Relaxed structures: amorphous Bi56Nb44 oxide

A learned potential made each cell by melting and quenching, and DFT then relaxed it at 0 K.

A cell of the glass, with its volume free (Bi19Nb15O66), relaxed in r2SCAN+rVV10:
100
Lattice="11.7458 0 0 0 11.7458 0 0 0 11.7458" pbc="T T T"
Bi 6.023 5.953 0.258
Nb 5.021 2.081 0.369
Bi 1.977 11.3 0.638
O 6.261 3.534 0.654
O 3.428 3.066 0.827
O 8.333 6.474 0.819
O 10.71 2.608 0.92
O 3.042 7.048 0.894
O 0.2 9.922 0.851
Nb 2.925 4.919 1.042
Bi 7.577 11.452 1.248
O 6.542 9.584 1.466
O 1.151 4.765 1.641
O 5.308 0.978 1.78
O 10.141 8.481 1.983
O 0.814 0.688 2.275
Nb 9.216 6.981 2.345
O 2.381 9.912 2.425
Nb 11.084 1.776 2.464
O 9.501 0.663 2.65
O 3.755 5.239 2.65
O 0.926 7.418 2.698
O 5.616 7.412 2.831
O 10.287 5.593 2.941
Bi 3.18 7.908 2.934
Bi 0.187 9.393 2.928
Nb 6.429 9.047 3.289
O 7.89 10.594 3.279
O 11.631 3.098 3.726
Bi 0.496 5.315 3.651
O 8.034 7.531 3.696
Bi 3.628 0.009 3.77
O 4.83 9.868 3.816
Bi 5.597 5.564 4.268
Nb 9.28 11.371 4.426
O 3.414 2.308 4.606
O 10.872 0.702 4.835
O 9.988 9.771 4.927
O 1.927 8.536 5.094
O 4.205 6.888 5.173
O 2.019 11.49 5.231
O 6.918 9.157 5.29
O 5.096 0.493 5.413
Bi 0.852 1.888 5.581
O 8.092 0.178 5.757
O 10.955 5.908 5.83
O 5.179 4.095 5.924
O 6.994 6.099 5.92
Nb 4.52 2.303 6.077
Bi 8.353 7.716 6.068
Bi 0.627 10.203 6.219
Nb 3.014 7.714 6.403
Bi 6.335 10.827 6.638
O 11.084 3.05 6.715
O 8.724 3.77 6.733
O 2.254 6.275 7.127
Nb 10.459 4.877 7.213
O 0.364 0.46 7.28
O 6.261 2.234 7.314
Bi 9.313 1.795 7.412
O 3.232 2.243 7.407
O 4.243 8.775 7.53
Bi 6.862 4.536 7.588
O 1.788 9.089 7.664
O 7.189 8.501 7.923
O 9.001 5.97 8.028
O 4.891 0.309 8.518
O 5.083 6.362 8.461
O 7.589 11.711 8.467
O 11.628 4.923 8.68
Nb 5.712 8.056 8.934
O 2.345 11.378 9.023
Nb 6.506 1.287 9.101
Nb 0.277 0.649 9.204
O 7.98 2.678 9.185
Bi 3.139 5.398 9.169
Nb 2.937 9.53 9.181
O 10.973 10.724 9.169
Nb 3.456 1.397 9.314
O 10.66 1.914 9.287
O 1.642 2.083 9.558
O 2.692 7.482 9.685
O 4.811 2.653 9.763
O 4.728 9.524 9.805
Bi 8.899 6.685 10.188
O 7.299 5.07 10.436
O 6.523 7.567 10.548
Bi 0.038 3.823 10.601
O 10.724 8.341 10.61
O 9.92 4.885 10.894
O 1.655 5.278 10.927
O 2.025 9.571 10.86
O 6.569 1.158 11.038
Nb 10.751 10.134 11.008
O 0.269 0.14 11.086
O 3.733 0.808 11.118
O 4.187 5.226 11.132
Bi 8.304 3.347 11.263
Bi 1.31 7.49 11.432
O 9.108 10.621 11.618

A cell of the glass, with its volume free (Bi19Nb15O66), relaxed in r2SCAN+rVV10:
100
Lattice="11.4936 0 0 0 11.4936 0 0 0 11.4936" pbc="T T T"
O 0.136 8.962 0.011
Bi 10.954 2.181 0.072
Nb 1.921 9.491 0.054
O 2.823 11.141 0.735
O 7.157 3.099 0.756
O 5.399 10.136 0.763
Bi 7.643 0.845 0.942
O 2.174 5.742 1.007
Bi 7.805 7.73 0.994
O 0.132 11.468 0.975
O 1.911 2.378 1.102
O 4.474 4.177 1.09
O 11.011 4.354 1.109
Bi 4.378 6.479 1.27
O 6.569 5.891 1.475
O 9.346 6.216 1.48
O 9.145 10.528 1.574
Nb 1.911 0.849 2.027
O 2.177 8.887 1.965
O 9.427 1.603 2.165
Nb 0.866 5.277 2.157
Bi 7.681 4.348 2.411
Bi 4.476 10.047 2.676
Nb 10.39 0.013 2.837
O 5.319 8.093 3.03
O 11.207 9.726 3.144
O 3.372 1.011 3.153
Bi 3.838 3.525 3.201
O 0.476 6.8 3.167
O 0.471 1.046 3.319
O 4.197 5.624 3.341
O 6.088 3.264 3.528
O 1.546 4.232 3.497
O 6.282 10.95 3.496
Nb 1.356 8.831 3.772
O 2.106 10.383 4.392
O 2.684 7.673 4.617
O 9.675 11.427 4.565
O 10.193 5.104 4.81
Bi 4.753 7.103 4.834
Bi 9.519 8.976 5.104
O 6.948 5.119 5.231
O 7.111 1.49 5.257
O 0.142 8.216 5.308
Nb 6.418 11.222 5.325
Bi 0.613 6.068 5.408
Nb 6.423 3.315 5.5
O 4.371 3.328 5.6
Bi 10.036 1.906 5.708
O 5.136 9.362 5.703
Bi 2.819 0.66 5.777
O 8.326 7.236 5.765
Nb 8.866 5.498 6.11
O 7.756 10.244 6.09
O 8.379 3.444 6.176
O 5.037 0.207 6.543
O 0.692 1.347 6.53
O 10.602 6.209 7.037
O 2.802 10.488 7.145
O 9.981 9.348 7.163
O 9.272 1.01 7.432
O 6.01 3.161 7.447
O 2.019 4.178 7.504
Nb 4.564 9.664 7.491
O 10.687 3.342 7.583
Nb 4.082 3.596 7.65
O 2.949 1.807 7.812
O 4.3 5.409 7.799
Nb 0.899 2.712 7.904
O 8.394 5.293 8.016
Bi 0.723 10.181 8.025
O 3.852 8.055 8.054
Bi 8.566 10.682 8.221
O 6.225 9.393 8.446
O 0.87 8.114 8.521
Bi 8.326 3.212 8.58
Bi 10.329 7.494 8.698
Bi 6.468 6.362 9.297
Bi 2.881 6.571 9.305
O 4.386 10.78 9.388
O 10.483 10.564 9.473
O 4.102 3.298 9.561
O 0.842 2.121 9.674
O 6.706 4.23 9.876
O 1.712 10.635 9.95
Bi 3.167 1.008 10.066
O 11.171 6.166 10.307
Nb 5.795 9.922 10.431
O 7.17 11.081 10.444
O 9.573 3.675 10.483
O 4.666 5.828 10.477
O 8.27 6.342 10.654
O 6.27 8.067 10.819
O 3.064 8.244 10.824
O 9.336 0.753 11.034
O 9.035 8.899 10.977
Nb 5.406 3.494 11.095
O 5.2 1.671 11.201
Nb 9.84 5.392 11.28
Nb 10.174 10.282 11.343

A cell of the glass, with its volume free (Bi19Nb15O66), relaxed in r2SCAN+rVV10:
100
Lattice="11.7245 0 0 0 11.7245 0 0 0 11.7245" pbc="T T T"
O 1.132 5.029 0.161
O 0.032 7.451 0.312
O 9.779 10.742 0.331
Nb 2.152 6.837 0.894
O 3.943 7.143 0.916
O 6.542 6.491 1.005
Bi 0.476 10.036 1.142
O 5.258 0.575 1.292
O 2.879 2.454 1.431
O 5.935 9.209 1.534
O 7.714 4.032 1.723
O 10.182 5.447 1.681
O 1.751 8.365 1.933
O 2.179 11.162 1.889
Bi 6.868 11.06 2.118
Bi 1.089 3.156 2.183
O 10.151 2.591 2.431
O 2.077 5.575 2.432
Nb 6.504 5.564 2.641
Bi 4.517 2.085 2.693
O 5.074 4.505 2.817
Nb 9.25 4.227 2.887
Bi 4.325 8.696 3.128
O 0.58 1.308 3.351
O 11.716 10.423 3.419
O 8.154 9.7 3.63
O 5.313 10.58 3.602
O 6.024 7.162 3.704
Nb 1.73 11.44 3.673
O 7.985 5.344 3.863
Bi 11.24 8.287 3.997
O 3.259 0.873 4.115
Bi 10.197 1.204 4.116
O 1.929 3.592 4.173
O 8.569 2.772 4.327
O 10.673 4.765 4.29
Nb 2.249 5.514 4.345
O 2.536 9.85 4.474
O 3.739 6.531 4.561
O 6.172 1.177 4.673
O 0.982 6.781 4.716
O 9.563 7.945 5.302
Nb 8.072 9.177 5.339
O 4.653 8.715 5.447
Bi 4.831 11.44 5.479
O 1.168 0.176 5.745
O 11.024 2.4 5.714
Nb 5.513 6.958 5.735
Bi 7.122 2.682 5.865
O 5.654 5.023 5.878
O 0.25 9.095 5.877
Nb 10.589 4.395 6.11
Bi 2.435 8.414 6.135
O 6.729 10.466 6.199
Bi 1.714 2.456 6.257
O 7.135 7.68 6.281
O 2.475 4.947 6.395
O 9.192 10.272 6.43
O 4.087 2.791 6.771
O 8.89 4.212 6.776
O 8.448 1.163 6.921
O 11.154 6.007 6.925
Nb 4.271 4.534 7.295
O 4.397 6.756 7.296
Bi 10.492 8.687 7.413
Nb 1.261 11.244 7.501
O 0.149 3.655 7.559
O 2.729 10.051 7.575
Nb 7.597 11.179 7.81
O 11.336 10.682 8.092
O 1.629 1.13 8.248
Bi 10.051 1.678 8.266
Bi 0.984 5.528 8.409
O 0.832 7.915 8.431
O 6.119 0.221 8.529
O 6.01 4.465 8.522
Bi 8.064 5.096 8.77
O 7.853 9.654 8.792
O 3.492 4.619 9.011
O 8.666 3.046 9.186
O 8.992 0.097 9.369
Bi 3.812 8.043 9.406
O 11.043 6.149 9.88
O 10.276 8.991 10.029
O 5.419 6.817 10.221
Nb 0.256 8.232 10.251
Bi 5.186 4.541 10.583
O 2.199 7.147 10.623
O 1.22 9.726 10.731
Nb 8.754 10.293 10.657
Bi 5.255 0.365 10.761
O 6.022 2.378 10.812
O 7.46 4.728 10.813
O 4.883 9.312 10.768
O 10.359 3.735 11.249
O 7.773 8.617 11.248
Bi 8.158 2.792 11.39
O 7.152 11.26 11.351
Nb 11.059 5.349 11.666
Nb 6.083 8.067 11.687

A cell of the glass, with its volume free (Bi19Nb15O66), relaxed in r2SCAN+rVV10:
100
Lattice="11.6648 0 0 0 11.6648 0 0 0 11.6648" pbc="T T T"
O 0.688 7.335 0.128
Nb 4.483 10.276 0.09
Bi 7.732 8.227 0.233
O 2.8 11.204 0.371
Bi 3.951 6.422 0.555
O 5.956 6.964 0.916
O 3.759 2.293 0.978
Bi 1.306 9.37 0.995
O 7.659 4.081 1.262
O 11.023 10.35 1.356
O 7.897 10.198 1.657
O 5.185 10.287 1.764
O 4.719 4.745 1.937
Bi 0.632 5.592 1.993
Bi 9.244 2.924 2.087
O 3.262 7.658 2.327
O 10.331 4.751 2.365
O 8.384 7.457 2.377
Nb 3.63 3.227 2.544
O 1.947 3.85 2.484
Bi 6.867 5.662 2.545
O 11.569 7.74 2.959
Bi 9.659 9.128 2.966
Nb 6.727 10.507 3.075
O 2.802 10.331 3.385
O 6.626 0.656 3.466
O 3.678 1.737 3.817
Nb 3.599 8.712 3.806
O 11.024 2.763 3.863
O 8.493 3.887 4.027
O 5.472 9.149 3.954
O 0.34 5.471 4.309
O 7.975 9.951 4.357
O 4.428 4.26 4.516
Nb 10.177 4.577 4.537
O 11.47 0.16 4.846
Nb 0.03 7.36 4.841
O 1.791 8.213 4.776
Bi 2.662 0.188 5.024
O 6.622 5.945 5.031
O 3.902 6.996 4.994
Bi 5.849 1.835 5.129
O 9.781 6.34 5.113
O 10.478 8.762 5.203
Nb 11.405 1.923 5.501
Nb 4.944 5.515 5.714
O 4.687 0.187 5.796
O 3.637 9.355 5.919
O 1.455 2.223 6.051
O 10.606 3.762 6.181
Bi 8.021 7.287 6.228
Bi 5.714 9.872 6.323
Bi 10.365 10.697 6.417
O 0.881 6.926 6.623
Nb 2.653 7.62 6.581
O 7.172 1.064 6.653
O 10.126 1.277 6.863
O 0.81 10.271 6.925
O 5.767 7.558 7.068
O 5.457 4.233 7.167
O 3.429 5.946 7.184
O 8.053 5.487 7.438
Bi 8.459 2.511 7.508
Bi 1.227 4.345 7.553
O 9.483 7.415 7.966
O 8.298 9.718 8.08
O 2.601 8.534 8.268
O 5.318 10.069 8.41
O 2.868 3.45 8.667
Nb 1.267 9.947 8.721
O 0.028 3.048 8.817
Nb 4.56 4.176 8.846
O 10.825 10.534 8.774
O 0.013 8.188 9.145
Nb 9.705 8.948 9.146
O 2.334 11.347 9.079
O 1.28 5.766 9.219
Nb 8.561 5.92 9.191
Bi 5.177 7.892 9.152
O 8.193 1.562 9.367
Bi 6.939 11.036 9.452
O 10.31 5.123 9.671
O 7.245 7.248 9.698
O 5.318 2.817 9.802
O 7.63 4.44 9.896
O 4.615 5.65 9.969
Nb 11.644 6.58 10.212
O 9.673 7.355 10.472
Nb 11.324 3.241 10.631
O 5.012 0.148 10.709
Bi 3.012 1.289 10.738
O 8.99 9.923 10.685
O 0.639 10.123 10.728
O 6.154 9.466 10.877
Bi 7.242 2.705 10.98
O 0.611 1.732 11.22
Bi 10.669 11.419 11.202
O 9.668 2.78 11.427
O 3.61 8.625 11.354
O 0.385 4.699 11.556
